Relaxed structures from a DFT study of an adatom of Ni on free-standing monolayer InSe

They can include metastable forms and reference structures, such as a clean host or a free molecule. Learned potentials proposed many of the starting structures, and made any amorphous part.

A slab (In72NiSe72, charge -1, net moment 1 μB), relaxed in HSE06:
145
Lattice="24.2335 0 0 -12.1167 20.9868 0 0 0 21" pbc="T T F"
Se -10.026 19.759 7.51
Se 4.011 2.328 7.64
Se 8.064 2.334 7.611
Se 12.109 2.337 7.617
Se 16.153 2.347 7.634
Se -0.035 2.375 7.578
Se 6.043 5.828 7.621
Se 10.083 5.836 7.615
Se 14.123 5.838 7.62
Se 18.166 5.827 7.639
Se -4.036 9.32 7.627
Se -0.001 9.314 7.637
Se 4.033 9.323 7.631
Se 8.068 9.334 7.625
Se 12.106 9.336 7.617
Se 16.15 9.332 7.62
Se -6.048 12.816 7.616
Se -2.008 12.815 7.627
Se 2.027 12.822 7.63
Se 6.059 12.831 7.627
Se 10.098 12.84 7.625
Se 14.129 12.835 7.626
Se -8.063 16.305 7.619
Se -4.02 16.312 7.615
Se 0.017 16.323 7.626
Se 4.05 16.336 7.635
Se 8.062 16.335 7.626
Se -6.035 19.807 7.606
Se -2.007 19.817 7.607
Se 2.03 19.825 7.621
Se 10.077 19.838 7.623
Se 20.196 2.319 7.733
Se -2.032 5.806 7.686
Se 2.004 5.811 7.674
Se 12.109 16.347 7.664
Se 6.096 19.853 7.714
In -12.037 20.974 8.782
In -8.087 20.952 8.844
In 12.123 0 8.866
In 16.152 0.017 8.897
In 1.965 3.455 8.905
In 6.039 3.492 8.874
In 10.082 3.5 8.864
In 14.127 3.505 8.875
In 18.162 3.504 8.922
In -0.014 6.99 8.92
In 4.029 6.992 8.893
In 8.06 6.998 8.871
In 12.102 7.005 8.868
In 16.145 7 8.877
In 20.18 6.995 8.901
In -6.056 10.489 8.873
In -2.018 10.484 8.887
In 2.016 10.49 8.886
In 6.049 10.504 8.881
In 10.088 10.511 8.873
In 14.128 10.503 8.871
In -8.069 13.984 8.872
In -4.031 13.983 8.873
In 0.009 13.99 8.879
In 4.046 14.003 8.883
In 8.078 14.017 8.883
In 12.112 14.013 8.892
In -10.085 17.5 8.891
In -6.049 17.475 8.864
In -2.008 17.488 8.869
In 2.034 17.497 8.886
In 6.07 17.493 8.919
In 10.077 17.529 8.938
In -4.03 20.983 8.86
In -2.003 3.476 8.974
In 8.136 20.976 9.013
In 12.12 20.394 11.515
In -8.068 20.946 11.645
In 12.107 0.001 11.664
In 16.115 0.017 11.688
In 1.927 3.397 11.712
In 6.028 3.487 11.671
In 10.073 3.502 11.662
In 14.108 3.511 11.674
In 18.124 3.532 11.719
In -0.02 6.982 11.716
In 4.018 6.983 11.688
In 8.055 6.997 11.67
In 12.094 7.008 11.666
In 16.132 7.013 11.675
In 20.17 7.012 11.695
In -6.058 10.492 11.672
In -2.016 10.487 11.687
In 2.018 10.493 11.685
In 6.053 10.513 11.68
In 10.085 10.512 11.671
In 14.126 10.503 11.668
In -8.059 13.969 11.67
In -4.026 13.983 11.672
In 0.014 13.991 11.677
In 4.053 14.009 11.683
In 12.117 14.007 11.69
In 8.101 14.056 11.681
In -10.046 17.458 11.696
In -6.033 17.472 11.664
In -2.001 17.487 11.668
In 2.043 17.498 11.686
In 6.107 17.515 11.717
In 10.288 17.733 11.748
In -4.029 20.981 11.656
In 20.249 0.02 11.832
In -2 3.46 11.781
Se 4.026 2.292 12.908
Se 8.062 2.327 12.913
Se 12.088 2.336 12.917
Se 2.012 5.793 12.918
Se 6.048 5.819 12.93
Se 10.079 5.833 12.918
Se 14.107 5.846 12.924
Se -4.048 9.348 12.943
Se 0.004 9.334 12.948
Se 4.04 9.327 12.932
Se 8.07 9.329 12.923
Se 12.104 9.336 12.921
Se 16.144 9.343 12.925
Se -6.039 12.814 12.93
Se -2.006 12.825 12.929
Se 2.032 12.829 12.931
Se 6.077 12.847 12.924
Se 10.095 12.831 12.932
Se 14.147 12.82 12.927
Se -8.012 16.275 12.937
Se -4.01 16.313 12.922
Se 0.015 16.324 12.926
Se 4.056 16.332 12.941
Se 8.168 16.378 12.898
Se -6.025 19.807 12.906
Se -2.018 19.819 12.922
Se 1.984 19.827 12.941
Se 5.981 19.852 12.944
Se 16.101 2.35 12.953
Se 20.122 2.404 13.01
Se -2.066 5.872 12.953
Se 18.135 5.873 12.956
Se 12.179 16.299 12.976
Se -9.972 19.751 12.978
Ni 22.915 0.682 13.111
Se -0.042 2.533 13.239
Se 9.719 19.738 13.49

A slab (In72NiSe72), relaxed in HSE06:
145
Lattice="24.2335 0 0 -12.1167 20.9868 0 0 0 21" pbc="T T F"
Se -9.986 19.749 7.53
Se 9.985 19.749 7.53
Se 0 2.438 7.576
Se 4.021 2.33 7.74
Se 8.073 2.326 7.713
Se 12.116 2.323 7.714
Se 16.16 2.326 7.713
Se 20.212 2.33 7.739
Se 6.056 5.819 7.712
Se 10.096 5.82 7.71
Se 14.137 5.82 7.71
Se 18.177 5.819 7.712
Se -4.035 9.316 7.712
Se 0 9.315 7.715
Se 4.035 9.316 7.712
Se 8.074 9.316 7.709
Se 12.116 9.315 7.704
Se 16.159 9.316 7.709
Se -6.055 12.814 7.705
Se -2.019 12.815 7.713
Se 2.018 12.815 7.713
Se 6.055 12.814 7.705
Se 10.095 12.812 7.698
Se 14.138 12.812 7.698
Se -8.076 16.309 7.714
Se -4.036 16.314 7.704
Se 0 16.316 7.711
Se 4.035 16.314 7.704
Se 8.075 16.309 7.714
Se 12.117 16.312 7.697
Se -6.058 19.818 7.723
Se -2.02 19.814 7.711
Se 2.02 19.814 7.711
Se 6.057 19.818 7.722
Se -2.018 5.805 7.762
Se 2.018 5.804 7.762
In 12.117 20.958 8.416
In 12.117 13.974 8.95
In 10.1 17.488 8.948
In 14.133 17.488 8.948
In -2 3.469 9.021
In 1.999 3.469 9.022
In 6.059 3.493 8.974
In 10.096 3.49 8.966
In 14.137 3.49 8.965
In 18.174 3.493 8.973
In 0 6.997 8.994
In 4.047 6.991 8.978
In 8.076 6.985 8.965
In 12.116 6.985 8.962
In 16.157 6.985 8.964
In 20.186 6.991 8.977
In -6.055 10.484 8.962
In -2.018 10.483 8.97
In 2.018 10.483 8.97
In 6.055 10.484 8.963
In 10.097 10.481 8.957
In 14.136 10.482 8.957
In -4.039 13.984 8.962
In 0 13.983 8.965
In 4.038 13.984 8.962
In 8.076 13.972 8.959
In 16.157 13.972 8.959
In -6.052 17.477 8.962
In -2.02 17.481 8.964
In 2.02 17.481 8.964
In 6.052 17.477 8.962
In -8.091 20.973 8.968
In -4.034 20.983 8.97
In 0 20.978 8.967
In 4.034 20.983 8.97
In 8.091 20.973 8.966
In 12.118 20.938 11.17
In 12.117 13.971 11.748
In -1.968 3.455 11.847
In 1.967 3.455 11.848
In 6.057 3.493 11.772
In 10.096 3.489 11.765
In 14.137 3.489 11.765
In 18.175 3.493 11.771
In 0 7.003 11.788
In 4.048 6.999 11.773
In 8.077 6.986 11.764
In 12.116 6.986 11.761
In 16.156 6.986 11.764
In 20.185 6.999 11.772
In -6.059 10.491 11.762
In -2.02 10.489 11.77
In 2.02 10.489 11.77
In 6.059 10.492 11.762
In 10.097 10.483 11.757
In 14.136 10.483 11.756
In -4.041 13.988 11.761
In 0 13.987 11.764
In 4.041 13.988 11.761
In 8.082 13.983 11.756
In 16.152 13.983 11.756
In -6.057 17.482 11.758
In -2.022 17.483 11.764
In 2.022 17.483 11.764
In 6.057 17.482 11.758
In 10.117 17.515 11.766
In 14.116 17.514 11.767
In -8.125 20.97 11.785
In -4.041 20.982 11.768
In 0 20.978 11.766
In 4.042 20.982 11.768
In 8.126 20.971 11.784
Se 4.045 2.316 13.024
Se 8.078 2.325 13.023
Se 12.117 2.324 13.017
Se 16.155 2.325 13.022
Se 20.187 2.316 13.024
Se -2.032 5.841 13.018
Se 2.032 5.841 13.018
Se 6.063 5.823 13.027
Se 10.099 5.822 13.017
Se 14.135 5.822 13.017
Se 18.17 5.823 13.026
Se -4.044 9.332 13.024
Se 0 9.338 13.034
Se 4.044 9.332 13.024
Se 8.078 9.321 13.012
Se 12.117 9.319 13.011
Se 16.155 9.321 13.012
Se -6.062 12.824 13.014
Se -2.022 12.825 13.016
Se 2.022 12.825 13.017
Se 6.062 12.824 13.014
Se 10.099 12.815 13.01
Se 14.134 12.815 13.01
Se -8.09 16.323 12.991
Se -4.041 16.318 13.018
Se 0 16.319 13.016
Se 4.041 16.318 13.018
Se 8.09 16.323 12.992
Se 12.116 16.303 12.997
Se -10.163 19.838 13.024
Se -6.07 19.815 13.002
Se -2.021 19.813 13.019
Se 2.021 19.813 13.019
Se 6.071 19.815 13.002
Se 10.169 19.843 13.017
Se -0.001 2.442 13.262
Ni 0.01 0.181 13.47

A slab (In72NiSe72, charge -2), relaxed in HSE06:
145
Lattice="24.2335 0 0 -12.1167 20.9868 0 0 0 21" pbc="T T F"
Se 7.978 16.299 7.236
Se 12.203 16.292 7.281
Se 12.099 2.33 7.437
Se 10.076 5.82 7.416
Se 14.132 5.821 7.421
Se 4.028 9.313 7.443
Se 8.06 9.318 7.403
Se 12.112 9.317 7.38
Se 16.182 9.3 7.398
Se -6.021 12.799 7.41
Se -1.998 12.803 7.446
Se 2.021 12.812 7.436
Se 6.049 12.818 7.406
Se 10.096 12.832 7.372
Se 14.175 12.791 7.366
Se -8.052 16.308 7.425
Se -4.02 16.315 7.434
Se 0.013 16.326 7.447
Se 4.034 16.346 7.436
Se -2.032 19.821 7.447
Se 3.978 2.319 7.535
Se 8.04 2.325 7.451
Se 16.161 2.336 7.467
Se 6.032 5.81 7.451
Se 18.195 5.801 7.46
Se -4.01 9.286 7.457
Se 0.004 9.282 7.484
Se -10.128 19.795 7.472
Se -6.084 19.818 7.465
Se 2.028 19.834 7.455
Se -0.045 2.297 7.585
Se -2.015 5.735 7.619
Se 1.996 5.779 7.563
Se 10.049 19.772 7.57
Se 6.134 19.89 7.613
Se 20.232 2.263 7.727
In 10.092 10.51 8.625
In 14.148 10.476 8.627
In -8.06 13.97 8.645
In 12.146 14.019 8.586
In 8.079 14.063 8.608
In 12.112 -0.002 8.695
In 16.158 0.014 8.749
In 6.019 3.483 8.729
In 10.071 3.493 8.682
In 14.131 3.493 8.691
In 4.03 6.991 8.727
In 8.057 6.995 8.673
In 12.104 6.997 8.652
In 16.166 6.977 8.673
In -6.041 10.469 8.67
In -2.008 10.472 8.717
In 2.019 10.484 8.707
In 6.053 10.504 8.671
In -4.024 13.979 8.682
In 0.015 13.989 8.693
In 4.049 14.004 8.668
In 10.07 17.284 8.671
In -6.056 17.472 8.692
In -2.012 17.485 8.695
In 2.035 17.5 8.707
In 6.108 17.474 8.681
In 14.113 17.452 8.689
In -8.139 20.942 8.744
In -4.064 20.977 8.706
In 1.948 3.437 8.847
In 18.163 3.492 8.783
In -0.011 6.972 8.811
In 20.189 6.967 8.762
In 12.083 20.912 8.888
In -1.981 3.429 8.994
In 8.183 20.907 9.043
In 12.091 7.012 11.449
In 10.09 10.525 11.421
In 14.141 10.485 11.422
In -8.051 13.953 11.444
In 12.157 13.987 11.386
In 8.167 14.183 11.412
In 12.088 0.001 11.494
In 16.109 0.03 11.538
In 6.02 3.485 11.526
In 10.062 3.5 11.48
In 14.096 3.509 11.489
In 4.056 7.047 11.518
In 8.06 7.009 11.471
In 16.133 7.021 11.47
In -6.048 10.486 11.469
In -2.005 10.494 11.517
In 2.034 10.511 11.508
In 6.091 10.57 11.468
In -4.018 13.986 11.481
In 0.03 14.001 11.492
In 4.079 14.028 11.466
In 14.176 17.408 11.506
In -6.037 17.47 11.489
In -1.998 17.487 11.494
In 2.061 17.508 11.506
In 6.159 17.54 11.487
In 10.449 17.736 11.458
In -8.168 20.936 11.542
In -4.074 20.976 11.503
In 18.089 3.58 11.568
In -0.016 6.987 11.607
In 20.178 7.003 11.556
In 11.78 20.294 11.635
In 1.947 3.471 11.657
In 22.28 3.355 11.812
In 20.262 0.051 11.894
Se 10.113 12.856 12.64
Se 12.073 2.341 12.738
Se 10.083 5.843 12.717
Se 14.099 5.858 12.716
Se 12.103 9.348 12.681
Se 16.142 9.348 12.714
Se 4.089 9.399 12.749
Se 8.092 9.352 12.705
Se -6.034 12.809 12.722
Se -1.994 12.841 12.744
Se 14.159 12.786 12.675
Se 2.06 12.855 12.737
Se 6.148 12.922 12.674
Se -8.003 16.244 12.734
Se -4.005 16.31 12.742
Se 0.029 16.33 12.744
Se 4.098 16.344 12.722
Se 8.276 16.499 12.663
Se -2.041 19.817 12.747
Se 4.049 2.293 12.798
Se 8.067 2.328 12.753
Se 16.065 2.365 12.797
Se 6.069 5.841 12.754
Se -2.069 5.886 12.831
Se 2.081 5.904 12.798
Se 18.102 5.923 12.805
Se -4.044 9.367 12.766
Se 0.02 9.372 12.79
Se 12.225 16.177 12.773
Se -10.079 19.68 12.815
Se -6.07 19.794 12.751
Se 1.962 19.829 12.772
Se 5.927 19.811 12.807
Se 20.01 2.494 12.925
Ni 23.034 1.007 13.218
Se 0.108 2.812 13.364
Se 9.7 20.219 13.764

A slab (In72NiSe72, charge -1, net moment 1 μB), relaxed in HSE06:
145
Lattice="24.2335 0 0 -12.1167 20.9868 0 0 0 21" pbc="T T F"
Se 12.228 16.245 7.333
Se 7.954 16.257 7.285
Se 10.088 12.797 7.441
Se 14.188 12.762 7.436
Se 10.071 5.799 7.52
Se 14.134 5.803 7.519
Se 18.198 5.795 7.548
Se -4.016 9.311 7.534
Se 4.019 9.311 7.526
Se 8.051 9.291 7.487
Se 12.113 9.289 7.462
Se 16.187 9.283 7.48
Se -6.028 12.813 7.497
Se -2.007 12.826 7.536
Se 2.012 12.826 7.521
Se 6.033 12.799 7.477
Se -8.067 16.318 7.524
Se -4.038 16.334 7.541
Se 0.001 16.342 7.544
Se 4.026 16.347 7.52
Se 8.026 2.32 7.578
Se 12.097 2.325 7.554
Se 16.167 2.331 7.571
Se 6.024 5.792 7.559
Se 0.001 9.306 7.57
Se 10.051 19.741 7.627
Se -6.118 19.828 7.595
Se -2.05 19.832 7.568
Se 2.022 19.841 7.563
Se -0.046 2.292 7.745
Se 3.96 2.319 7.664
Se -2.015 5.777 7.683
Se 1.988 5.783 7.669
Se -10.192 19.815 7.659
Se 6.12 19.885 7.677
Se 20.251 2.276 7.81
In 12.149 13.961 8.646
In 10.071 17.224 8.595
In 12.103 6.975 8.749
In 14.148 10.449 8.706
In 10.089 10.473 8.702
In 4.047 14.001 8.749
In 8.068 14.016 8.674
In 16.162 13.968 8.731
In 6.103 17.466 8.743
In 16.155 0.01 8.848
In 10.066 3.482 8.801
In 14.131 3.485 8.8
In 4.033 7 8.82
In 8.055 6.977 8.773
In 16.164 6.968 8.764
In 20.179 6.997 8.829
In -6.053 10.482 8.75
In -2.014 10.496 8.801
In 2.021 10.5 8.793
In 6.051 10.488 8.752
In -4.034 13.992 8.777
In 0.009 14.003 8.786
In 14.097 17.43 8.795
In -6.073 17.475 8.806
In -2.023 17.492 8.804
In 2.027 17.502 8.802
In -4.084 20.976 8.834
In -0.014 20.983 8.812
In 6.011 3.479 8.855
In 18.166 3.493 8.87
In -0.013 7.005 8.894
In -8.159 20.95 8.882
In 1.96 3.465 8.975
In 12.008 20.93 9.038
In -1.992 3.493 9.058
In 8.174 20.895 9.059
In 12.171 13.881 11.444
In 10.395 17.375 11.358
In 12.093 6.986 11.546
In 14.146 10.442 11.501
In -6.067 10.509 11.549
In 10.087 10.476 11.498
In 6.093 10.557 11.549
In 16.171 13.945 11.531
In 4.083 14.033 11.547
In 8.148 14.109 11.479
In 6.165 17.526 11.548
In 12.091 -0.002 11.611
In 16.136 0.03 11.64
In 10.062 3.487 11.599
In 14.113 3.497 11.6
In 8.06 6.989 11.572
In 16.136 7.004 11.561
In -4.087 7.076 11.621
In 4.074 7.077 11.609
In -2.013 10.532 11.601
In 2.045 10.545 11.593
In -4.029 14.004 11.576
In 0.026 14.021 11.584
In 14.162 17.352 11.612
In -6.057 17.474 11.604
In -2.006 17.495 11.602
In 2.06 17.513 11.6
In 11.63 19.893 11.633
In -4.1 20.972 11.633
In 6.007 3.48 11.655
In 18.122 3.58 11.655
In -0.001 7.067 11.69
In -8.221 20.938 11.676
In 1.982 3.547 11.78
In 20.262 0.071 11.898
In -1.978 3.609 11.865
Se 10.107 12.812 12.71
Se 8.265 16.441 12.728
Se 10.084 5.832 12.826
Se 14.11 5.846 12.819
Se 8.085 9.335 12.795
Se 12.106 9.325 12.769
Se 16.151 9.33 12.801
Se 4.088 9.419 12.843
Se 14.168 12.74 12.762
Se -6.046 12.822 12.814
Se -2 12.868 12.838
Se 2.065 12.883 12.827
Se 6.138 12.905 12.764
Se 12.199 16.079 12.829
Se -8.022 16.23 12.847
Se -4.02 16.322 12.849
Se 0.031 16.344 12.846
Se 4.117 16.356 12.801
Se 4.015 2.296 12.939
Se 8.055 2.325 12.877
Se 12.087 2.337 12.853
Se 16.112 2.363 12.896
Se 6.058 5.843 12.863
Se 18.127 5.916 12.89
Se -2.087 6.036 12.948
Se 2.083 5.973 12.901
Se -4.059 9.413 12.853
Se 0.022 9.429 12.882
Se -10.193 19.664 12.893
Se -6.119 19.795 12.874
Se -2.049 19.821 12.862
Se 1.992 19.831 12.873
Se 6.002 19.811 12.883
Se 20.103 2.496 12.975
Ni 23.377 0.973 13.443
Se 0.046 3.044 13.464
Se 9.847 20.235 13.715

A slab (In72NiSe72, charge -2), relaxed in HSE06:
145
Lattice="24.2335 0 0 -12.1167 20.9868 0 0 0 21" pbc="T T F"
Se 0 2.674 7.559
Se -10.018 19.77 7.803
Se 10.018 19.769 7.802
Se 8.073 2.328 7.946
Se 16.161 2.328 7.946
Se 6.061 5.833 7.937
Se 18.173 5.833 7.937
Se -2.041 5.878 7.944
Se 2.041 5.878 7.944
Se -4.047 9.351 7.94
Se 0 9.357 7.932
Se 4.047 9.351 7.94
Se -8.057 16.305 7.912
Se 8.059 16.306 7.915
Se 4.018 2.325 7.956
Se 12.117 2.33 7.954
Se 20.216 2.325 7.956
Se 10.099 5.829 7.951
Se 14.134 5.829 7.95
Se 8.08 9.331 7.958
Se 12.117 9.333 7.963
Se 16.153 9.331 7.958
Se -6.064 12.829 7.966
Se -2.02 12.836 7.953
Se 2.021 12.836 7.953
Se 6.064 12.829 7.967
Se 10.099 12.835 7.978
Se 14.134 12.836 7.978
Se -4.035 16.327 7.961
Se 0 16.329 7.956
Se 4.036 16.327 7.961
Se -6.06 19.819 7.983
Se -2.018 19.822 7.952
Se 2.018 19.821 7.952
Se 6.06 19.819 7.983
Se 12.117 16.351 8.06
In -0.001 0.296 8.859
In -1.943 3.497 9.158
In 1.943 3.497 9.159
In 6.03 3.489 9.189
In 10.086 3.491 9.2
In 14.148 3.491 9.2
In 18.203 3.489 9.189
In -4.048 7.016 9.199
In 0 7.014 9.185
In 4.048 7.016 9.2
In 8.07 6.992 9.2
In 12.117 6.997 9.205
In 16.163 6.992 9.2
In -6.058 10.503 9.21
In -2.021 10.499 9.198
In 2.021 10.499 9.198
In 6.058 10.504 9.211
In 10.095 10.508 9.216
In 14.138 10.508 9.215
In -8.079 14.039 9.214
In -4.044 13.999 9.209
In 0 13.997 9.206
In 4.045 13.999 9.21
In 8.079 14.039 9.216
In 12.117 14.012 9.248
In -6.095 17.47 9.206
In -2.024 17.492 9.21
In 2.024 17.492 9.21
In 6.096 17.471 9.207
In -8.152 20.954 9.21
In -4.05 20.981 9.211
In 0 20.98 9.206
In 4.05 20.98 9.211
In 8.152 20.954 9.209
In -10.092 17.574 9.276
In 10.094 17.576 9.278
In 12.114 19.761 11.192
In -1.891 3.378 11.988
In 1.89 3.377 11.988
In 6.024 3.481 11.983
In 10.084 3.487 11.998
In 14.149 3.487 11.998
In 18.209 3.481 11.983
In -4.027 6.982 11.991
In 0 6.98 11.981
In 4.027 6.982 11.991
In 8.063 6.983 11.998
In 12.117 6.991 12.002
In 16.17 6.984 11.998
In -6.049 10.487 12.006
In -2.017 10.484 11.999
In 2.017 10.484 11.999
In 6.049 10.487 12.007
In 10.089 10.494 12.013
In 14.144 10.494 12.013
In -8.074 14.016 12.018
In -4.04 13.991 12.008
In 0 13.99 12.005
In 4.039 13.991 12.009
In 8.074 14.015 12.02
In 12.116 13.98 12.039
In -6.083 17.474 12.011
In -2.022 17.49 12.008
In 2.022 17.49 12.008
In 6.082 17.474 12.012
In -8.194 20.94 12.031
In 8.194 20.941 12.03
In -4.057 20.976 12.005
In 0 20.977 12.004
In 4.057 20.976 12.005
In -10.083 17.54 12.094
In 10.081 17.539 12.096
Se 4.011 2.332 13.208
Se 8.064 2.333 13.246
Se 12.117 2.332 13.247
Se 16.169 2.333 13.246
Se 20.221 2.333 13.208
Se -2.018 5.801 13.19
Se 2.018 5.801 13.191
Se 6.053 5.818 13.247
Se 10.095 5.824 13.249
Se 14.139 5.824 13.249
Se 18.181 5.818 13.246
Se 0 9.321 13.247
Se -6.065 19.815 13.236
Se 6.066 19.816 13.236
Ni 0.004 0.024 13.306
Se -4.033 9.32 13.255
Se 4.032 9.32 13.256
Se 8.07 9.312 13.257
Se 12.117 9.319 13.258
Se 16.163 9.312 13.257
Se -6.049 12.812 13.259
Se -2.016 12.818 13.254
Se 2.016 12.818 13.255
Se 6.049 12.811 13.26
Se 10.079 12.807 13.277
Se 14.155 12.807 13.276
Se -8.031 16.289 13.338
Se -4.03 16.319 13.259
Se 0 16.321 13.259
Se 4.03 16.319 13.259
Se 8.03 16.289 13.34
Se 12.117 16.284 13.285
Se -2.018 19.822 13.261
Se 2.018 19.822 13.261
Se -0.001 2.342 13.415
Se -10.103 19.851 13.441
Se 10.106 19.854 13.438

A slab (In72NiSe72, charge +2, net moment 2 μB), relaxed in rev-vdW-DF2:
145
Lattice="24.2958 0 0 -12.1479 21.0408 0 0 0 21" pbc="T T F"
Se 0.02 2.35 7.382
Se 20.227 2.35 7.381
Se -2.024 5.914 7.427
Se -10.063 19.837 7.422
Se 6.014 19.837 7.422
Se 10.123 19.849 7.383
Se 4.079 2.336 7.516
Se 8.105 2.339 7.529
Se 12.142 2.339 7.529
Se 16.168 2.335 7.515
Se 6.083 5.85 7.535
Se 10.123 5.846 7.539
Se 14.164 5.85 7.534
Se 2.037 5.871 7.519
Se 18.21 5.871 7.518
Se -4.054 9.374 7.507
Se 0.005 9.374 7.508
Se 4.055 9.356 7.53
Se 8.1 9.35 7.539
Se 12.147 9.35 7.538
Se 16.193 9.356 7.529
Se 10.124 12.847 7.534
Se -6.073 12.858 7.52
Se -2.024 12.864 7.515
Se 2.025 12.858 7.52
Se 6.073 12.851 7.528
Se 14.175 12.851 7.527
Se -8.081 16.349 7.504
Se 4.032 16.349 7.505
Se 8.082 16.341 7.516
Se 12.165 16.341 7.516
Se -4.043 16.361 7.513
Se -0.006 16.361 7.514
Se -6.051 19.864 7.505
Se -2.024 19.871 7.52
Se 2.003 19.864 7.504
In -2.025 3.546 8.589
In -12.112 21.021 8.588
In 8.063 21.021 8.588
In 2.023 3.505 8.697
In 18.224 3.505 8.696
In 10.124 17.536 8.696
In 8.11 -0.002 8.815
In 12.138 -0.002 8.815
In 6.103 3.519 8.822
In 10.124 3.511 8.829
In 14.144 3.519 8.821
In -4.045 7.047 8.779
In -0.004 7.046 8.78
In 4.075 7.032 8.823
In 8.108 7.019 8.833
In 12.139 7.019 8.833
In 16.172 7.032 8.822
In -6.078 10.53 8.816
In -2.024 10.537 8.805
In 2.03 10.53 8.817
In 6.079 10.518 8.829
In 10.124 10.509 8.833
In 14.168 10.518 8.828
In -8.092 14.018 8.814
In -4.047 14.028 8.811
In -0.002 14.028 8.812
In 4.044 14.018 8.815
In 8.095 13.996 8.821
In 12.152 13.996 8.821
In -10.091 17.522 8.775
In -6.059 17.525 8.802
In -2.024 17.531 8.811
In 2.01 17.525 8.802
In 6.043 17.522 8.775
In -8.072 21.02 8.776
In 4.023 21.02 8.775
In -2.025 3.623 11.383
In -12.047 20.983 11.382
In 7.999 20.983 11.382
In 2.173 3.592 11.524
In 18.074 3.591 11.522
In 10.124 17.362 11.523
In 6.11 3.52 11.632
In 10.124 3.51 11.639
In 14.137 3.52 11.631
In -4.048 7.041 11.587
In 0 7.041 11.588
In 4.079 7.037 11.633
In 8.109 7.019 11.643
In 12.138 7.019 11.643
In 16.168 7.037 11.632
In -6.075 10.528 11.624
In -2.024 10.531 11.614
In 2.026 10.528 11.625
In 6.078 10.517 11.639
In 10.124 10.509 11.643
In 14.169 10.517 11.638
In -8.092 14.022 11.622
In -4.047 14.028 11.62
In -0.002 14.028 11.62
In 4.044 14.022 11.623
In 8.093 13.989 11.631
In 12.154 13.989 11.631
In -10.099 17.52 11.584
In -6.064 17.528 11.611
In -2.024 17.531 11.619
In 2.016 17.528 11.611
In 6.05 17.519 11.584
In -8.074 21.026 11.584
In -4.042 21.037 11.623
In -0.007 21.037 11.623
In 4.025 21.026 11.583
Se -0.111 2.274 12.777
Se 20.358 2.274 12.779
Se 10.124 19.998 12.775
Se 4.034 2.325 12.891
Se 8.099 2.329 12.932
Se 12.149 2.329 12.931
Se 16.214 2.325 12.89
Se -2.024 5.813 12.857
Se 2.007 5.835 12.893
Se 6.074 5.844 12.933
Se 10.124 5.841 12.938
Se 14.174 5.843 12.932
Se 18.241 5.835 12.892
Se -4.045 9.343 12.907
Se -0.004 9.343 12.907
Se 4.043 9.355 12.933
Se 8.097 9.352 12.938
Se 12.151 9.352 12.938
Se 16.205 9.355 12.932
Se -6.071 12.86 12.918
Se -2.024 12.856 12.914
Se 2.023 12.86 12.918
Se 6.067 12.862 12.931
Se 10.124 12.859 12.932
Se 14.18 12.862 12.931
Se -8.104 16.372 12.904
Se -4.051 16.366 12.913
Se 0.002 16.366 12.913
Se 4.055 16.372 12.904
Se 8.097 16.384 12.891
Se 12.15 16.384 12.891
Se -10.149 19.886 12.854
Se -6.083 19.871 12.905
Se -2.024 19.868 12.918
Se 2.034 19.871 12.904
Se 6.101 19.886 12.853
Ni 22.271 1.167 13.619
